Relaxed structures: Pmmn Cu3Sn(001) on F-43m GaAs(100)

4 cells of Cu3Sn(001) on 6 of GaAs(100), with [010] along [001]; the film is strained by +3.5% and −1.0% in the plane and −1.4% along its normal. The learned potential PET-MAD placed the film on the substrate, for up to three pairs of terminations. DFT then relaxed up to 6 Å on each side of the interface, with the rest of the substrate held and the rest of the film rigid, and the same atoms of each slab alone.

The interface (48 As, 72 Cu, 48 Ga and 24 Sn atoms), relaxed in r2SCAN+rVV10:
192
Lattice="3.9949 3.9949 0 -11.9848 11.9848 0 0 0 50.4" pbc="T T F"
As 0.002 5.972 7.002
As -3.993 9.967 7.002
As -7.987 13.962 7.002
Ga -1.498 5.989 8.788
Ga 1.494 5.989 8.794
Ga -5.493 9.984 8.788
Ga -2.501 9.984 8.794
Ga -9.488 13.979 8.788
Ga -6.496 13.979 8.794
As -1.998 3.994 10.114
As 1.998 3.991 10.115
As -5.993 7.989 10.114
As -1.997 7.986 10.115
As -9.988 11.984 10.114
As -5.991 11.981 10.115
Ga 0 0.022 11.547
Ga -3.995 4.017 11.547
Ga -0.001 3.974 11.546
Ga -7.99 8.011 11.547
Ga -3.996 7.969 11.546
Ga -7.991 11.964 11.546
As 0 1.998 12.962
As -3.995 5.992 12.962
As 0 5.992 12.962
As -7.99 9.987 12.962
As -3.995 9.987 12.962
As -7.99 13.982 12.962
Ga -1.997 1.998 14.374
Ga 1.997 1.997 14.374
Ga -5.992 5.992 14.374
Ga -1.997 5.992 14.374
Ga -9.987 9.987 14.374
Ga -5.992 9.987 14.374
As -1.997 3.995 15.787
As 1.997 3.995 15.787
As -5.992 7.99 15.787
As -1.997 7.99 15.787
As -9.987 11.985 15.787
As -5.992 11.985 15.787
Ga 0 0 17.199
Ga -3.995 3.995 17.199
Ga 0 3.995 17.199
Ga -7.99 7.99 17.199
Ga -3.995 7.99 17.199
Ga -7.99 11.985 17.199
As 0 1.998 18.612
As -3.995 5.992 18.612
As 0 5.992 18.612
As -7.99 9.987 18.612
As -3.995 9.987 18.612
As -7.99 13.982 18.612
Ga -1.997 1.998 20.024
Ga 1.998 1.998 20.024
Ga -5.992 5.992 20.024
Ga -1.997 5.992 20.024
Ga -9.987 9.987 20.024
Ga -5.992 9.987 20.024
As -1.997 3.995 21.437
As 1.997 3.995 21.437
As -5.992 7.99 21.437
As -1.997 7.99 21.437
As -9.987 11.985 21.437
As -5.992 11.985 21.437
Ga 0 0 22.849
Ga -3.995 3.995 22.849
Ga 0 3.995 22.849
Ga -7.99 7.99 22.849
Ga -3.995 7.99 22.849
Ga -7.99 11.985 22.849
As -4.032 5.991 24.158
As 0.017 5.995 24.232
As -4.02 9.976 24.235
As 0.08 1.995 24.276
As -8.048 9.993 24.283
As -7.991 13.986 24.339
Ga -2.063 6.016 25.517
Ga -1.942 1.996 25.609
Ga -1.986 9.943 25.575
Ga -6.029 9.96 25.634
Ga -9.999 10.015 25.815
Ga -9.965 13.989 25.836
As -2.044 4.061 26.898
As -5.972 7.897 26.972
As -2.022 7.952 26.966
As -5.975 11.885 27.122
As 2.017 4.126 27.176
As -10.003 12.005 27.375
Ga -0.115 4.598 28.341
Ga -0.016 7.726 28.327
Ga -3.988 7.888 28.394
Ga -3.918 11.541 28.44
Ga -7.888 11.714 28.694
Ga -0.081 0.445 28.815
As -4.07 5.819 29.747
As -0.95 2.798 29.796
As -7.247 9.468 29.753
Sn -3.672 9.601 30.547
Sn -0.559 6.452 30.797
Sn 2.526 3.345 30.927
Sn -6.757 12.773 30.889
Cu -5.604 7.522 31.131
Cu 0.501 1.51 31.155
Cu -2.525 4.505 31.159
Cu -8.71 10.567 31.227
Cu -3.038 7.046 31.685
Cu -1.247 8.99 31.69
Cu -6.064 10.107 31.714
Cu -4.211 12.033 31.659
Cu -0.005 4.024 31.754
Cu 1.884 5.954 31.759
Cu -10.995 11.165 31.89
Cu -9.195 12.927 31.899
Cu -4.522 8.607 33.101
Cu -2.725 10.482 33.125
Cu 0.349 7.517 33.197
Cu -7.544 11.574 33.228
Cu 1.409 2.555 33.335
Cu 3.36 4.511 33.255
Cu -1.579 5.545 33.269
Cu -5.641 13.486 33.322
Cu -2.115 8.025 33.846
Cu 0.884 5.044 33.907
Cu -5.107 11.03 33.861
Cu -8.102 14.035 33.933
Sn -4.153 6.063 34.027
Sn -7.078 9.013 34.037
Sn -1.118 3.038 34.083
Sn -10.084 12.019 34.201
Sn 2.385 3.55 35.636
Sn -0.619 6.552 35.602
Sn -3.611 9.526 35.572
Sn -6.606 12.514 35.625
Cu 0.368 1.558 35.839
Cu -2.618 4.55 35.8
Cu -5.612 7.538 35.835
Cu -8.576 10.502 35.838
Cu -0.128 4.029 36.469
Cu 1.894 6.049 36.468
Cu -3.124 7.025 36.469
Cu -1.102 9.046 36.468
Cu -6.12 10.021 36.469
Cu -4.099 12.042 36.468
Cu -9.116 13.018 36.469
Cu -7.095 15.038 36.468
Cu 1.396 2.554 37.951
Cu 3.368 4.528 37.951
Cu -1.6 5.55 37.951
Cu 0.372 7.524 37.951
Cu -4.597 8.546 37.951
Cu -2.624 10.52 37.951
Cu -7.593 11.542 37.951
Cu -5.62 13.516 37.951
Cu 0.884 5.038 38.625
Cu -2.113 8.034 38.625
Cu -5.109 11.03 38.625
Cu -8.105 14.027 38.625
Sn -1.115 3.042 38.785
Sn -4.111 6.038 38.785
Sn -7.107 9.034 38.785
Sn -10.103 12.031 38.785
Sn 2.382 3.539 40.32
Sn -0.614 6.535 40.32
Sn -3.61 9.531 40.32
Sn -6.606 12.527 40.32
Cu 0.384 1.543 40.514
Cu -2.612 4.539 40.514
Cu -5.608 7.536 40.514
Cu -8.604 10.532 40.514
Cu -2.059 2.094 41.107
Cu -0.167 3.986 41.11
Cu -5.056 5.091 41.107
Cu -3.164 6.983 41.11
Cu -8.052 8.087 41.107
Cu -6.16 9.979 41.11
Cu -11.048 11.083 41.107
Cu -9.156 12.975 41.11
Cu 1.4 2.553 42.646
Cu 3.367 4.523 42.643
Cu -1.596 5.55 42.646
Cu 0.371 7.519 42.643
Cu -4.592 8.546 42.646
Cu -2.625 10.516 42.643
Cu -7.589 11.542 42.646
Cu -5.622 13.512 42.643
Cu 0.887 5.037 43.09
Cu -2.109 8.034 43.09
Cu -5.106 11.03 43.09
Cu -8.102 14.026 43.09
Sn -1.115 3.04 43.526
Sn -4.111 6.036 43.526
Sn -7.107 9.032 43.526
Sn -10.104 12.029 43.526

The strained slab of Pmmn Cu3Sn(001) alone (72 Cu and 24 Sn atoms), relaxed in r2SCAN+rVV10:
96
Lattice="3.9949 3.9949 0 -11.9848 11.9848 0 0 0 25.6" pbc="T T F"
Sn 2.374 3.53 6.491
Sn -0.622 6.526 6.491
Sn -3.618 9.523 6.491
Sn -6.614 12.519 6.491
Cu 0.377 1.533 6.941
Cu -2.62 4.529 6.941
Cu -5.616 7.525 6.941
Cu -8.612 10.521 6.941
Cu -0.116 4.036 7.368
Cu 1.868 6.021 7.368
Cu -3.112 7.032 7.368
Cu -1.128 9.017 7.368
Cu -6.108 10.028 7.368
Cu -4.124 12.013 7.368
Cu -9.105 13.025 7.368
Cu -7.12 15.009 7.368
Cu 1.44 2.597 8.896
Cu 3.307 4.464 8.896
Cu -1.556 5.593 8.896
Cu 0.311 7.46 8.896
Cu -4.552 8.589 8.896
Cu -2.685 10.456 8.896
Cu -7.548 11.585 8.896
Cu -5.681 13.453 8.896
Cu 0.876 5.029 9.539
Cu -2.12 8.025 9.539
Cu -5.117 11.021 9.539
Cu -8.113 14.017 9.539
Sn -1.122 3.031 9.639
Sn -4.118 6.028 9.639
Sn -7.114 9.024 9.639
Sn -10.11 12.02 9.639
Sn 2.373 3.531 11.259
Sn -0.623 6.527 11.259
Sn -3.619 9.523 11.259
Sn -6.615 12.519 11.259
Cu 0.376 1.534 11.366
Cu -2.621 4.53 11.366
Cu -5.617 7.526 11.366
Cu -8.613 10.522 11.366
Cu -0.136 4.019 12.041
Cu 1.885 6.039 12.041
Cu -3.132 7.015 12.041
Cu -1.111 9.035 12.041
Cu -6.128 10.011 12.041
Cu -4.107 12.031 12.041
Cu -9.125 13.007 12.041
Cu -7.103 15.028 12.041
Cu 1.387 2.543 13.523
Cu 3.36 4.517 13.523
Cu -1.609 5.54 13.523
Cu 0.364 7.513 13.523
Cu -4.605 8.536 13.523
Cu -2.632 10.51 13.523
Cu -7.601 11.532 13.523
Cu -5.629 13.506 13.523
Cu 0.875 5.028 14.197
Cu -2.121 8.024 14.197
Cu -5.117 11.02 14.197
Cu -8.113 14.016 14.197
Sn -1.123 3.032 14.357
Sn -4.119 6.028 14.357
Sn -7.115 9.024 14.357
Sn -10.112 12.02 14.357
Sn 2.374 3.529 15.892
Sn -0.622 6.525 15.892
Sn -3.618 9.521 15.892
Sn -6.615 12.517 15.892
Cu 0.376 1.533 16.086
Cu -2.62 4.529 16.086
Cu -5.617 7.525 16.086
Cu -8.613 10.521 16.086
Cu -2.068 2.084 16.679
Cu -0.176 3.976 16.682
Cu -5.064 5.08 16.679
Cu -3.172 6.972 16.682
Cu -8.06 8.076 16.679
Cu -6.168 9.969 16.682
Cu -11.056 11.073 16.679
Cu -9.164 12.965 16.682
Cu 1.392 2.543 18.218
Cu 3.359 4.513 18.215
Cu -1.605 5.539 18.218
Cu 0.362 7.509 18.215
Cu -4.601 8.536 18.218
Cu -2.634 10.505 18.215
Cu -7.597 11.532 18.218
Cu -5.63 13.502 18.215
Cu 0.878 5.027 18.662
Cu -2.118 8.023 18.662
Cu -5.114 11.019 18.662
Cu -8.11 14.016 18.662
Sn -1.123 3.03 19.098
Sn -4.12 6.026 19.098
Sn -7.116 9.022 19.098
Sn -10.112 12.018 19.098

The interface (48 As, 72 Cu, 48 Ga and 24 Sn atoms), relaxed in r2SCAN+rVV10:
192
Lattice="3.9949 3.9949 0 -11.9848 11.9848 0 0 0 50.4" pbc="T T F"
Ga 0.001 -0.001 7.687
Ga -3.994 3.994 7.687
Ga -7.989 7.989 7.687
As -0.006 2.286 7.782
As -0.003 5.702 7.782
As -4.001 6.281 7.782
As -3.998 9.697 7.782
As -7.996 10.276 7.782
As -7.993 13.692 7.782
Ga 1.994 1.995 9.29
Ga -2.001 5.99 9.29
Ga 1.993 5.991 9.289
Ga -5.996 9.985 9.29
Ga -2.002 9.986 9.289
Ga -5.997 13.981 9.289
As -2 3.992 10.737
As 1.999 3.991 10.736
As -5.995 7.987 10.737
As -1.996 7.986 10.736
As -9.99 11.982 10.737
As -5.991 11.981 10.736
Ga 0 0 12.145
Ga -3.995 3.995 12.145
Ga 0 3.995 12.145
Ga -7.99 7.99 12.145
Ga -3.995 7.99 12.145
Ga -7.99 11.985 12.145
As 0 1.998 13.557
As -3.995 5.992 13.557
As 0 5.992 13.557
As -7.99 9.987 13.557
As -3.995 9.987 13.557
As -7.99 13.982 13.557
Ga -1.997 1.998 14.969
Ga 1.997 1.997 14.969
Ga -5.992 5.992 14.969
Ga -1.997 5.992 14.969
Ga -9.987 9.987 14.969
Ga -5.992 9.987 14.969
As -1.997 3.995 16.382
As 1.997 3.995 16.382
As -5.992 7.99 16.382
As -1.997 7.99 16.382
As -9.987 11.985 16.382
As -5.992 11.985 16.382
Ga 0 0 17.794
Ga -3.995 3.995 17.794
Ga 0 3.995 17.794
Ga -7.99 7.99 17.794
Ga -3.995 7.99 17.794
Ga -7.99 11.985 17.794
As 0 1.998 19.207
As -3.995 5.992 19.207
As 0 5.992 19.207
As -7.99 9.987 19.207
As -3.995 9.987 19.207
As -7.99 13.982 19.207
Ga -1.997 1.998 20.619
Ga 1.998 1.998 20.619
Ga -5.992 5.992 20.619
Ga -1.997 5.992 20.619
Ga -9.987 9.987 20.619
Ga -5.992 9.987 20.619
As -1.997 3.995 22.032
As 1.997 3.995 22.032
As -5.992 7.99 22.032
As -1.997 7.99 22.032
As -9.987 11.985 22.032
As -5.992 11.985 22.032
Ga -7.992 7.999 23.421
Ga -7.99 11.984 23.389
Ga -7.989 15.971 23.422
Ga -0.003 4.032 23.457
Ga -3.993 7.951 23.455
Ga -0.001 7.988 23.498
As 0.014 1.997 24.794
As -8.012 10.021 24.792
As -4.014 9.985 24.789
As -7.97 13.947 24.791
As -3.976 5.989 24.963
As -0.023 5.991 24.967
Ga -6.011 10.007 26.176
Ga -9.97 13.949 26.175
Ga -5.994 13.979 26.218
Ga -1.925 1.937 26.261
Ga -2.075 10.049 26.253
Ga -2.002 5.985 26.498
As 2.377 3.889 27.588
As -6.414 8.085 27.581
As -10.014 11.959 27.654
As -6.001 12.001 27.652
As -1.783 3.831 27.838
As -2.252 8.147 27.819
Ga 0.453 3.467 28.91
Ga -4.489 8.481 28.903
Ga -8.01 11.965 28.994
Sn -8.406 8.406 29.848
Sn -7.657 15.517 29.827
Sn 1.324 6.554 30.146
Sn -1.403 9.372 30.143
Cu -6.531 10.415 30.461
Cu -9.534 13.503 30.45
Cu -0.644 4.616 30.713
Cu -3.445 7.318 30.728
Cu -0.073 2.019 30.892
Cu -4.002 9.916 30.895
Cu 1.877 4.006 31.02
Cu -5.96 7.918 31.008
Cu -9.035 10.857 30.963
Cu -7.023 13.069 30.967
Cu -3.09 4.911 31.255
Cu -0.991 7.02 31.252
Cu -5.432 11.588 32.348
Cu -10.639 12.326 32.335
Cu -7.547 9.41 32.524
Cu -8.521 14.505 32.517
Cu -1.626 3.347 32.571
Cu -2.449 8.587 32.572
Cu 0.497 5.479 32.728
Cu -4.586 6.444 32.732
Cu 2.961 4.944 33.142
Cu -3.049 10.982 33.147
Cu -6.036 13.957 33.13
Sn 0.941 2.888 33.325
Sn -5.023 9.037 33.319
Sn -8.036 11.96 33.295
Sn -2.042 5.966 33.408
Cu -0.043 7.96 33.421
Sn -4.558 12.447 34.87
Sn -7.517 15.461 34.867
Sn 1.494 6.452 34.972
Sn -1.584 9.469 34.975
Cu -0.524 4.449 35.114
Cu -3.562 7.477 35.117
Cu -6.546 10.456 35.111
Cu -9.522 13.456 35.113
Cu -0.033 1.98 35.753
Cu 1.941 3.954 35.754
Cu -3.029 4.976 35.753
Cu -1.056 6.951 35.754
Cu -6.025 7.972 35.753
Cu -4.052 9.947 35.754
Cu -9.022 10.968 35.753
Cu -7.048 12.943 35.754
Cu -1.555 3.454 37.236
Cu 0.468 5.475 37.235
Cu -4.551 6.45 37.236
Cu -2.529 8.471 37.235
Cu -7.547 9.447 37.236
Cu -5.525 11.468 37.235
Cu -10.543 12.443 37.236
Cu -8.521 14.464 37.235
Cu 2.952 4.963 37.909
Cu -0.044 7.96 37.909
Cu -3.041 10.956 37.909
Cu -6.037 13.952 37.909
Sn 0.954 2.967 38.07
Sn -2.043 5.964 38.07
Sn -5.039 8.96 38.07
Sn -8.035 11.956 38.07
Sn 1.454 6.46 39.605
Sn -1.542 9.457 39.605
Sn -4.538 12.453 39.605
Sn -7.534 15.449 39.605
Cu -0.544 4.465 39.799
Cu -3.54 7.461 39.799
Cu -6.536 10.457 39.799
Cu -9.532 13.453 39.799
Cu 0.009 2.02 40.392
Cu 1.901 3.912 40.395
Cu -2.987 5.016 40.392
Cu -1.095 6.908 40.395
Cu -5.984 8.012 40.392
Cu -4.092 9.904 40.395
Cu -8.98 11.008 40.392
Cu -7.088 12.9 40.395
Cu -1.556 3.45 41.928
Cu 0.472 5.475 41.931
Cu -4.552 6.446 41.928
Cu -2.524 8.471 41.931
Cu -7.548 9.442 41.928
Cu -5.52 11.467 41.931
Cu -10.545 12.439 41.928
Cu -8.517 14.464 41.931
Cu 2.955 4.963 42.375
Cu -0.041 7.959 42.375
Cu -3.037 10.955 42.375
Cu -6.034 13.951 42.375
Sn 0.953 2.965 42.811
Sn -2.043 5.962 42.811
Sn -5.039 8.958 42.811
Sn -8.035 11.954 42.811
